Relaxed surfaces of RuAl2 (Fddd)

Miller indices refer to the conventional cell with roughly a = 4.7 Å, b = 8.0 Å, c = 8.8 Å. A slab's termination, or an adsorbate's site, needn't be the most stable one. Unless it was free, the lattice is the bulk crystal's, which may come from another functional.

A (001) slab (16 Al and 8 Ru atoms), relaxed in r2SCAN:
24
Lattice="4.632 0 0 -2.2408 4.0539 0 0 0 29.7905" pbc="T T F"
Al 3.502 1.318 7.135
Al 1.206 2.736 7.135
Ru 1.158 0 7.275
Ru 3.474 0 9.419
Al 1.213 1.345 9.386
Al -1.138 2.709 9.386
Al -0.018 0.694 11.596
Ru 2.354 2.027 11.605
Al 0.093 3.36 11.596
Al 2.298 0.694 13.796
Ru 0.038 2.027 13.798
Al 2.409 3.36 13.796
Ru 1.158 0 15.993
Al 3.53 1.333 15.995
Al 1.177 2.72 15.995
Ru 3.474 0 18.186
Al 1.214 1.333 18.194
Al -1.138 2.721 18.194
Al -0.017 0.682 20.404
Ru 2.354 2.027 20.372
Al 0.093 3.372 20.404
Ru 0.038 2.027 22.516
Al 2.326 0.709 22.655
Al 2.381 3.345 22.655

A (111) slab (16 Al and 8 Ru atoms), relaxed in r2SCAN:
24
Lattice="4.632 0 0 -1.1956 4.8368 0 0 0 28.8045" pbc="T T F"
Al 0.078 2.503 7.385
Al 2.187 4.62 8.028
Ru 2.418 2.124 8.454
Ru 0.071 4.064 9.387
Al 0.083 1.451 9.673
Al 2.426 3.578 10.52
Al 2.371 0.988 10.894
Al 0.071 2.98 11.785
Ru 0.119 0.425 12.114
Ru 2.433 2.43 13.021
Al 1.284 4.71 13.317
Al 0.173 1.879 14.224
Al 3.564 4.137 14.58
Al 2.453 1.306 15.488
Ru 1.305 3.586 15.784
Ru 0.182 0.754 16.69
Al 3.666 3.036 17.019
Al 2.561 0.192 17.91
Al 1.311 2.438 18.284
Al -0.978 4.565 19.132
Ru 3.666 1.952 19.418
Ru 1.319 3.892 20.351
Al 1.55 1.396 20.777
Al 3.659 3.513 21.42

A (131) slab (20 Al and 10 Ru atoms), relaxed in r2SCAN:
30
Lattice="4.9824 0 0 -1.6478 7.3919 0 0 0 23.994" pbc="T T F"
Al 1.382 1.978 7.295
Al 3.368 6.924 7.274
Ru 2.346 4.396 7.405
Al -0.117 4.832 7.601
Al 3.783 2.363 7.866
Ru 0.921 7.215 7.874
Ru 0.121 0.948 9.478
Al 1.212 3.476 9.505
Al 2.376 5.839 9.474
Al 2.602 1.283 10.002
Al -0.122 6.228 10.039
Ru 3.739 3.755 10.072
Al 0.134 2.362 11.695
Ru 1.25 4.847 11.731
Al 2.348 7.329 11.752
Al 3.746 5.184 12.242
Ru 1.51 0.275 12.263
Al 2.626 2.759 12.299
Ru 4.003 1.366 13.922
Al 0.157 3.838 13.992
Al 1.234 6.285 13.955
Al 1.548 1.645 14.489
Ru 2.638 4.173 14.516
Al -1.265 6.673 14.52
Al 3.958 2.759 16.128
Ru 0.19 5.298 16.12
Al 2.876 0.289 16.393
Ru 0.413 0.725 16.589
Al 1.378 3.144 16.699
Al 2.726 5.589 16.72

A (101) slab (20 Al and 10 Ru atoms), relaxed in r2SCAN:
30
Lattice="4.9824 0 0 0 7.9793 0 0 0 22.717" pbc="T T F"
Al 4.725 2.404 7.059
Al 2.234 5.575 7.059
Al 2.359 0.554 7.195
Al 4.85 7.426 7.195
Ru 2.248 3.041 7.369
Ru 4.739 4.938 7.369
Al 1.169 1.679 9.24
Al 3.66 6.301 9.24
Ru 3.701 0.967 9.3
Al 3.731 3.588 9.306
Al 1.24 4.391 9.306
Ru 1.21 7.013 9.3
Al 0.134 0.397 11.358
Al 2.625 2.31 11.358
Ru 0.134 2.994 11.358
Ru 2.625 4.985 11.358
Al 0.134 5.67 11.358
Al 2.625 7.583 11.358
Ru 1.55 0.967 13.417
Al 1.519 3.588 13.411
Al 4.01 4.391 13.411
Ru 4.041 7.013 13.417
Al 4.081 1.679 13.477
Al 1.59 6.301 13.477
Ru 3.002 3.041 15.348
Ru 0.511 4.938 15.348
Al 2.892 0.554 15.522
Al 0.401 7.426 15.522
Al 0.526 2.404 15.658
Al 3.017 5.575 15.658
